Relaxed surfaces of NiTe2 (Fd-3m)

Miller indices refer to the conventional cell with roughly a = 10.5 Å. A slab's termination, or an adsorbate's site, needn't be the most stable one. Unless it was free, the lattice is the bulk crystal's, which may come from another functional.

A (100) slab (8 Ni and 16 Te atoms), relaxed in r2SCAN+rVV10:
24
Lattice="7.4336 0 0 0 7.4336 0 0 0 22.3003" pbc="T T F"
Te 5.575 1.472 6.742
Te 5.575 5.961 6.742
Te 1.858 1.685 7.321
Te 1.858 5.749 7.321
Ni 0.014 0 7.416
Ni 3.703 0 7.416
Te 0.1 0 9.92
Te 3.617 0 9.92
Ni 1.858 1.84 9.87
Te 0.122 3.717 9.898
Te 3.594 3.717 9.898
Ni 1.858 5.593 9.87
Te 1.858 1.981 12.403
Te 5.575 1.958 12.381
Ni 3.735 3.717 12.431
Ni 7.416 3.717 12.431
Te 1.858 5.453 12.403
Te 5.575 5.476 12.381
Ni 5.575 1.872 14.884
Ni 5.575 5.562 14.884
Te 3.89 3.717 14.979
Te 7.26 3.717 14.979
Te 4.103 0 15.558
Te 7.047 0 15.558

A (110) slab (24 Ni and 48 Te atoms), relaxed in r2SCAN+rVV10:
72
Lattice="10.5127 0 0 0 14.8672 0 0 0 25.4104" pbc="T T F"
Te 4.753 5.536 7.206
Te 5.823 9.304 7.193
Te 4.64 1.808 7.371
Te 5.783 13.147 7.36
Ni 6.717 5.276 8.599
Ni 3.859 9.403 8.556
Te 2.705 0.29 8.883
Te 2.654 7.375 8.902
Te 7.712 14.726 8.892
Ni 4.808 3.72 8.961
Te 7.962 7.304 8.956
Ni 5.345 7.404 8.971
Ni 5.511 11.22 8.962
Ni 5.217 0.035 9.12
Te 8.057 11.115 9.15
Te 2.702 11.425 9.093
Te 8.129 3.403 9.214
Te 2.303 3.852 9.272
Te 5.367 5.515 10.699
Te 5.194 9.316 10.672
Te 5.157 1.967 10.766
Ni 7.929 5.437 10.841
Te 0.104 9.337 10.834
Ni 2.65 9.418 10.776
Te 5.33 12.991 10.785
Ni 7.911 13.056 10.806
Ni 2.564 1.885 10.864
Te 10.474 5.518 10.949
Te 10.459 13.091 10.927
Te 0.027 1.808 11.046
Te 7.978 7.273 12.581
Ni 0.008 7.456 12.64
Te 2.557 7.653 12.589
Ni 0.011 11.175 12.605
Te 2.551 0.106 12.68
Te 2.551 11.044 12.73
Te 7.96 11.317 12.661
Te 7.96 14.701 12.749
Te 2.557 3.497 12.821
Ni 0.008 3.694 12.771
Te 7.978 3.878 12.829
Ni 0.011 14.842 12.806
Te 0.027 9.343 14.364
Te 10.474 5.632 14.462
Ni 2.564 9.266 14.547
Te 10.459 12.926 14.483
Ni 2.65 1.732 14.634
Te 0.104 1.813 14.576
Ni 7.929 5.714 14.569
Te 5.157 9.183 14.645
Te 5.33 13.026 14.625
Ni 7.911 12.962 14.604
Te 5.194 1.834 14.739
Te 5.367 5.635 14.711
Te 2.303 7.298 16.138
Te 8.129 7.747 16.196
Te 8.057 0.036 16.261
Ni 5.217 11.116 16.291
Te 2.702 14.592 16.318
Ni 5.345 3.746 16.44
Ni 4.808 7.43 16.45
Ni 5.511 14.798 16.448
Te 2.654 3.775 16.508
Te 7.962 3.846 16.455
Te 2.705 10.861 16.527
Te 7.712 11.291 16.518
Ni 6.717 5.875 16.811
Ni 3.859 1.747 16.854
Te 4.64 9.343 18.039
Te 5.783 12.87 18.05
Te 5.823 1.846 18.217
Te 4.753 5.615 18.204

A (311) slab (16 Ni and 32 Te atoms), relaxed in r2SCAN+rVV10 with the first 17 atoms held:
48
Lattice="7.4336 0 0 -3.7168 12.3272 0 0 0 27.7547" pbc="T T F"
Te -1.858 10.58 11.791
Te 1.858 10.513 11.932
Te 0.11 4.449 11.979
Te 3.607 4.449 11.979
Ni 1.858 6.164 12.7
Te 0.11 7.878 13.422
Te 3.607 7.878 13.422
Te 1.858 1.814 13.469
Te 5.575 1.747 13.61
Ni 0 3.362 14.285
Ni 3.717 3.362 14.285
Ni 1.858 9.526 14.285
Te 1.858 4.977 14.96
Te 5.575 4.91 15.101
Te 0.11 11.173 15.148
Te 3.607 11.173 15.148
Ni 5.575 0.56 15.87
Te 5.669 1.2 6.853
Te 1.93 0.695 7.346
Te 5.636 3.818 7.989
Ni 0.112 2.218 8.121
Ni 3.772 2.17 8.153
Te 1.95 3.76 8.784
Te -0.345 9.804 8.794
Te 3.405 10.4 8.907
Ni -1.895 11.715 9.535
Te -1.849 7.61 10.002
Te 3.594 1.02 10.38
Te 0.131 1.078 10.357
Te 1.869 7.351 10.468
Ni 1.877 2.764 11.131
Ni 3.708 8.997 11.07
Ni 0.006 8.958 11.157
Te -0.127 2.286 16.619
Te 3.85 2.289 16.626
Te 1.859 8.524 16.633
Te -1.859 8.528 16.739
Ni 5.58 3.947 17.361
Ni 0.043 10.085 17.436
Ni 3.677 10.085 17.435
Te 1.861 11.712 18.111
Te -1.855 11.945 18.106
Te -0.257 5.495 18.453
Te 3.986 5.486 18.475
Ni -1.854 7.326 18.934
Ni -1.859 9.747 18.978
Te 0.127 8.743 19.794
Te 3.588 8.734 19.785

A (210) slab (20 Ni and 40 Te atoms), relaxed in r2SCAN+rVV10 with the first 24 atoms held:
60
Lattice="10.5127 0 0 -5.2563 11.7535 0 0 0 27.0844" pbc="T T F"
Te 5.178 2.316 11.727
Ni 2.628 2.351 11.831
Ni 0 8.227 11.831
Te 2.55 8.332 11.797
Te 0.078 2.386 11.936
Te -2.55 8.123 11.866
Te 0.078 10.543 12.902
Te 2.55 4.597 13.042
Ni 0 4.701 13.007
Te 7.962 4.806 12.972
Ni 2.628 10.578 13.007
Te 5.178 10.613 13.111
Te 2.55 1.28 14.147
Te -0.078 7.017 14.078
Te 7.962 1.071 14.217
Ni 0 1.175 14.182
Ni -2.628 7.052 14.182
Te 5.334 7.087 14.287
Te 0.078 3.491 15.253
Te 2.706 9.507 15.323
Ni 2.628 3.526 15.357
Te -2.706 9.298 15.392
Ni 5.256 9.403 15.357
Te 5.178 3.561 15.462
Te 4.727 4.939 7.254
Te 3.077 8.032 7.523
Ni 5.264 7.195 8.344
Te 5.673 1.23 8.375
Ni 6.723 5.299 8.545
Te -2.662 7.416 8.487
Te 5.061 9.66 8.663
Te 7.899 3.457 9.506
Ni 5.253 3.583 9.513
Te 2.604 3.73 9.549
Te 0.226 9.437 9.591
Ni 2.723 9.441 9.557
Ni 3.741 1.631 9.723
Te 5.354 5.897 10.589
Ni -2.616 5.892 10.666
Te 2.646 11.645 10.674
Ni 0.096 11.739 10.659
Te -0.097 5.882 10.759
Te -2.71 11.592 10.774
Te 2.559 6.027 16.087
Te 0.033 11.737 16.401
Te 5.188 11.739 16.425
Ni 5.097 5.873 16.503
Te 7.688 5.952 16.548
Ni 2.62 11.735 16.53
Ni 5.2 2.239 17.591
Ni -2.623 8.187 17.611
Te 5.382 8.166 17.61
Te 2.73 2.667 17.744
Te 7.671 2.024 18.049
Te -0.246 8.052 18.365
Te 2.595 10.067 18.451
Te 4.733 4.557 18.635
Ni 0.153 10.499 18.634
Te -2.151 9.913 19.373
Te 5.654 0.947 19.741
